Relaxed structures: R-3m Bi(01-12) on Cmce BaSiN2(010)

6 cells of Bi(01-12) on 3 of BaSiN2(010), with [01-1-1] along [10-1]; the film is strained by +1.1% and −3.2% in the plane and +0.8% along its normal. The learned potential PET-MAD placed the film on the substrate, for up to three pairs of terminations. DFT then relaxed up to 6 Å on each side of the interface, with the rest of the substrate held and the rest of the film rigid, and the same atoms of each slab alone.

The interface (Ba48Bi48N96Si48), relaxed in r2SCAN+rVV10:
240
Lattice="5.5994 7.5741 0 -11.1989 7.5741 0 0 0 48" pbc="T T F"
Ba 0.004 3.434 7.06
Ba -8.394 7.945 7.066
Ba -2.795 7.945 7.066
Ba 2.805 7.945 7.066
Ba -5.595 11.008 7.06
Ba 0.004 11.008 7.06
N 0 0.67 7.775
N -2.798 3.132 7.776
N -5.6 8.244 7.775
N 0 8.244 7.775
N -8.398 10.707 7.776
N -2.798 10.707 7.776
N -6.998 5.689 7.859
N -4.199 5.685 7.862
N -1.398 5.689 7.859
N 1.401 5.685 7.862
N 4.201 5.689 7.859
N -4.199 13.259 7.862
Si -2.797 4.818 8.341
Si 2.802 4.818 8.341
Si -5.598 6.558 8.34
Si 0.002 6.558 8.34
Si -2.797 12.392 8.341
Si -5.598 14.132 8.34
Si 0.003 1.087 9.501
Si -2.796 2.716 9.503
Si -5.597 8.661 9.501
Si 0.003 8.661 9.501
Si -8.396 10.29 9.503
Si -2.796 10.29 9.503
N -1.398 1.9 10.065
N 1.403 1.901 10.064
N -2.797 4.391 10.073
N 2.803 4.391 10.073
N -5.598 6.987 10.071
N 0.002 6.987 10.071
N -6.998 9.474 10.065
N -4.196 9.476 10.064
N -1.398 9.474 10.065
N 1.403 9.476 10.064
N -2.797 11.966 10.073
N -5.598 14.561 10.071
Ba -5.598 4.317 10.796
Ba 0.001 4.317 10.796
Ba -8.395 7.06 10.794
Ba -2.796 7.06 10.794
Ba 2.804 7.06 10.794
Ba -5.598 11.891 10.796
Ba 0 0.492 12.743
Ba -2.8 3.295 12.743
Ba -5.599 8.066 12.743
Ba 0 8.066 12.743
Ba -8.399 10.869 12.743
Ba -2.8 10.869 12.743
N 0 3.176 13.459
N -6.999 5.681 13.508
N -4.2 5.681 13.508
N -1.4 5.681 13.508
N 1.4 5.681 13.508
N 4.2 5.681 13.508
N -8.399 8.185 13.459
N -2.8 8.185 13.459
N 2.8 8.185 13.459
N -5.599 10.75 13.459
N 0 10.75 13.459
N -4.2 13.255 13.508
Si -5.599 4.85 14.053
Si 0 4.85 14.053
Si -8.399 6.511 14.053
Si -2.8 6.511 14.053
Si 2.8 6.511 14.053
Si -5.599 12.424 14.053
Si 0 2.724 15.174
Si -8.399 8.637 15.174
Si -2.8 8.637 15.174
Si 2.8 8.637 15.174
Si -5.599 10.298 15.174
Si 0 10.298 15.174
N -1.4 1.893 15.719
N 1.4 1.893 15.719
N -6.999 9.468 15.719
N -4.2 9.468 15.719
N -1.4 9.468 15.719
N 1.4 9.468 15.719
N -5.599 4.398 15.768
N 0 4.398 15.768
N -8.399 6.963 15.768
N -2.8 6.963 15.768
N 2.8 6.963 15.768
N -5.599 11.972 15.768
Ba -2.8 4.279 16.484
Ba 2.8 4.279 16.484
Ba -5.599 7.082 16.484
Ba 0 7.082 16.484
Ba -2.8 11.853 16.484
Ba -5.599 14.656 16.484
Ba 0 3.295 18.428
Ba -8.399 8.066 18.428
Ba -2.8 8.066 18.428
Ba 2.8 8.066 18.428
Ba -5.599 10.869 18.428
Ba 0 10.869 18.428
N 0 0.611 19.144
N -2.8 3.176 19.144
N -5.599 8.185 19.144
N 0 8.185 19.144
N -8.399 10.75 19.144
N -2.8 10.75 19.144
N -6.999 5.681 19.194
N -4.2 5.681 19.194
N -1.4 5.681 19.194
N 1.4 5.681 19.194
N 4.2 5.681 19.194
N -4.2 13.255 19.194
Si -2.8 4.85 19.738
Si 2.8 4.85 19.738
Si -5.599 6.511 19.738
Si 0 6.511 19.738
Si -2.8 12.424 19.738
Si -5.599 14.085 19.738
Si 0 1.063 20.859
Si -2.8 2.724 20.859
Si -5.599 8.637 20.859
Si 0 8.637 20.859
Si -8.399 10.298 20.859
Si -2.8 10.298 20.859
N -1.4 1.893 21.404
N 1.4 1.893 21.404
N -6.999 9.468 21.404
N -4.2 9.468 21.404
N -1.4 9.468 21.404
N 1.4 9.468 21.404
N -2.8 4.398 21.454
N 2.8 4.398 21.454
N -5.599 6.963 21.454
N 0 6.963 21.454
N -2.8 11.972 21.454
N -5.599 14.537 21.454
Ba -5.599 4.279 22.169
Ba 0 4.279 22.169
Ba -8.399 7.082 22.169
Ba -2.8 7.082 22.169
Ba 2.8 7.082 22.169
Ba -5.599 11.853 22.169
Ba -0.003 0.528 24.129
Ba -2.801 3.256 24.129
Ba -5.602 8.099 24.125
Ba -0.002 8.095 24.129
Ba -8.404 10.834 24.129
Ba -2.803 10.829 24.121
N -0.008 3.204 24.818
N -7.003 5.676 24.829
N -4.205 5.672 24.82
N -1.403 5.679 24.813
N 1.397 5.675 24.823
N 4.196 5.683 24.817
N -2.807 8.149 24.81
N -8.404 8.155 24.812
N 2.792 8.155 24.82
N -5.605 10.78 24.811
N -0.004 10.77 24.815
N -4.202 13.252 24.818
Si -5.603 4.867 25.4
Si -0.007 4.877 25.402
Si -8.405 6.485 25.398
Si -2.804 6.477 25.397
Si 2.795 6.482 25.402
Si -5.605 12.452 25.396
Si -0.011 2.774 26.561
Si -8.408 8.595 26.554
Si -2.81 8.581 26.552
Si 2.792 8.583 26.564
Si -5.61 10.343 26.552
Si -0.008 10.335 26.557
N -1.411 1.894 26.994
N 1.39 1.895 26.989
N -7.011 9.473 26.986
N -4.211 9.459 26.978
N -1.411 9.46 26.986
N 1.386 9.452 26.998
N -5.605 4.436 27.112
N -0.013 4.45 27.115
N -8.408 6.918 27.111
N -2.806 6.906 27.109
N 2.799 6.907 27.114
N -5.603 12.02 27.108
Ba -2.809 11.73 27.839
Ba -2.825 4.149 27.902
Ba 2.797 4.178 27.889
Ba -5.612 7.188 27.852
Ba -0.029 7.193 27.907
Ba -5.595 14.785 27.885
Bi -8.437 7.861 31.027
Bi -1.942 9.146 30.979
Bi -5.639 11.676 31.045
Bi -0.968 2.802 31.057
Bi -4.743 5.366 31.182
Bi 1.835 6.593 31.175
Bi 1.049 9.577 31.24
Bi 1.98 3.228 31.416
Bi -1.756 5.79 31.371
Bi -5.474 8.358 31.417
Bi 4.777 7.052 31.476
Bi -2.674 12.114 31.473
Bi -1.277 2.666 34.135
Bi -8.698 7.699 34.135
Bi -2.178 8.973 34.09
Bi 1.541 6.43 34.243
Bi -5.921 11.513 34.154
Bi -4.984 5.179 34.262
Bi 1.311 9.758 34.335
Bi -1.474 5.991 34.44
Bi 2.275 3.442 34.46
Bi 5.094 7.27 34.501
Bi -5.188 8.535 34.454
Bi -2.401 12.292 34.519
Bi -1.159 2.773 37.65
Bi -4.891 5.298 37.65
Bi 1.641 6.56 37.65
Bi -8.624 7.822 37.65
Bi -2.092 9.085 37.65
Bi -5.825 11.61 37.65
Bi 1.853 3.23 37.772
Bi -1.88 5.754 37.772
Bi 4.652 7.017 37.772
Bi -5.613 8.279 37.772
Bi 0.919 9.541 37.772
Bi -2.814 12.066 37.772
Bi -1.396 2.633 40.701
Bi -5.129 5.157 40.701
Bi 1.404 6.42 40.701
Bi -8.862 7.682 40.701
Bi -2.329 8.944 40.701
Bi -6.062 11.469 40.701
Bi 2.175 3.457 40.886
Bi -1.559 5.981 40.886
Bi 4.974 7.244 40.886
Bi -5.291 8.506 40.886
Bi 1.241 9.768 40.886
Bi -2.492 12.293 40.886

The strained slab of R-3m Bi(01-12) alone (Bi48), relaxed in r2SCAN+rVV10:
48
Lattice="5.5994 7.5741 0 -11.1989 7.5741 0 0 0 23.04" pbc="T T F"
Bi -1.062 2.831 6.611
Bi -4.795 5.356 6.612
Bi 1.738 6.618 6.612
Bi -8.527 7.88 6.611
Bi -1.995 9.143 6.611
Bi -5.728 11.668 6.611
Bi 1.909 3.254 6.939
Bi -1.824 5.779 6.939
Bi 4.709 7.041 6.939
Bi -5.557 8.303 6.939
Bi 0.976 9.566 6.939
Bi -2.757 12.09 6.939
Bi -1.337 2.641 9.67
Bi -5.069 5.165 9.67
Bi 1.463 6.428 9.67
Bi -8.802 7.69 9.67
Bi -2.269 8.953 9.67
Bi -6.003 11.477 9.67
Bi 2.196 3.451 9.969
Bi -1.537 5.976 9.969
Bi 4.996 7.239 9.969
Bi -5.269 8.501 9.969
Bi 1.263 9.763 9.969
Bi -2.469 12.288 9.97
Bi -1.152 2.804 13.188
Bi -4.885 5.329 13.188
Bi 1.648 6.591 13.188
Bi -8.618 7.853 13.188
Bi -2.085 9.116 13.188
Bi -5.818 11.64 13.188
Bi 1.859 3.26 13.31
Bi -1.874 5.785 13.31
Bi 4.659 7.048 13.31
Bi -5.607 8.31 13.31
Bi 0.926 9.572 13.31
Bi -2.807 12.097 13.31
Bi -1.389 2.664 16.239
Bi -5.122 5.188 16.239
Bi 1.411 6.451 16.239
Bi -8.855 7.713 16.239
Bi -2.322 8.975 16.239
Bi -6.055 11.5 16.239
Bi 2.181 3.487 16.424
Bi -1.552 6.012 16.424
Bi 4.981 7.274 16.424
Bi -5.285 8.537 16.424
Bi 1.248 9.799 16.424
Bi -2.485 12.324 16.424
